Relaxed point defects in BaNb7O9 (P4/mmm)

Each is one defect in a periodic cell, named by the atoms that it adds and removes. Nearby atoms may have rearranged, and its site needn't be the most stable one. Unless it was free, the lattice is the bulk crystal's, which may come from another functional.

One interstitial F atom (Ba5FNb35O45), relaxed in PBEsol with the lattice free:
86
Lattice="8.3345 -4.1771 -0.0088 4.1656 8.3509 0.0198 0.0011 0.0286 12.416" pbc="T T T"
O 6.26 -2.123 -0.001
Ba 4.182 -0.024 0.031
O 6.33 2.038 0.011
O 10.351 2.043 0.011
O 2.111 2.055 0.012
Ba 4.178 4.148 0.048
O 6.234 6.236 0.031
Ba 4.163 8.315 0.058
O 8.361 -2.095 2.012
O 2.105 -0.01 2.014
O 6.066 -0.038 2.038
F 8.364 0.714 1.969
O 4.228 2.069 2.029
O 6.117 4.176 2.048
O 10.539 4.177 2.046
O 8.323 6.207 2.041
O 4.123 6.302 2.042
Nb 6.263 -2.102 2.093
Nb 2.124 2.093 2.102
Nb 6.373 2.05 2.075
Nb 10.299 2.06 2.075
O 2.312 4.148 2.053
Nb 6.226 6.238 2.12
O 8.331 2.878 2.153
Nb 8.349 -2.086 4.087
Nb 2.095 -0.005 4.09
Nb 6.267 -0.018 4.099
Nb 4.196 2.068 4.09
Nb 8.34 2.077 4.077
Nb 2.092 4.163 4.111
Nb 6.249 4.193 4.118
Nb 10.423 4.193 4.114
Nb 8.331 6.237 4.116
Nb 4.159 6.257 4.1
O 4.176 -0.017 4.187
O 4.173 4.165 4.206
O 4.177 8.35 4.195
O 8.345 -0.019 4.315
O 8.338 4.191 4.321
Nb 6.26 -2.096 6.232
O 8.346 -2.112 6.218
O 2.094 -0.008 6.219
O 6.241 -0.009 6.226
Nb 2.1 2.078 6.23
O 4.179 2.076 6.227
Nb 6.259 2.08 6.231
O 8.342 2.1 6.21
Nb 10.424 2.082 6.231
O 2.117 4.167 6.236
O 6.231 4.169 6.243
O 10.443 4.168 6.24
O 4.171 6.265 6.239
Nb 6.249 6.257 6.241
O 8.338 6.262 6.247
Nb 8.346 -2.1 8.328
Nb 2.094 -0.012 8.339
O 4.175 -0.01 8.275
Nb 6.259 -0.012 8.335
O 8.343 -0.012 8.275
Nb 4.177 2.077 8.342
Nb 8.341 2.078 8.329
Nb 2.092 4.164 8.345
O 4.175 4.167 8.288
O 8.34 4.166 8.282
Nb 10.424 4.162 8.346
O 4.175 8.34 8.294
Nb 6.256 4.17 8.353
Nb 4.175 6.257 8.357
Nb 8.335 6.253 8.355
Nb 6.247 -2.112 10.327
Nb 2.113 2.063 10.343
Nb 6.263 2.081 10.347
Nb 10.42 2.08 10.348
O 8.346 -2.142 10.399
O 2.097 -0.014 10.424
O 6.246 -0.017 10.413
O 4.184 2.071 10.434
O 8.342 2.076 10.403
O 2.106 4.159 10.422
O 6.252 4.167 10.438
O 10.422 4.16 10.433
O 4.168 6.256 10.447
Nb 6.248 6.257 10.367
O 8.334 6.258 10.437
Ba 8.343 -0.114 12.171
Ba 8.337 4.216 12.398
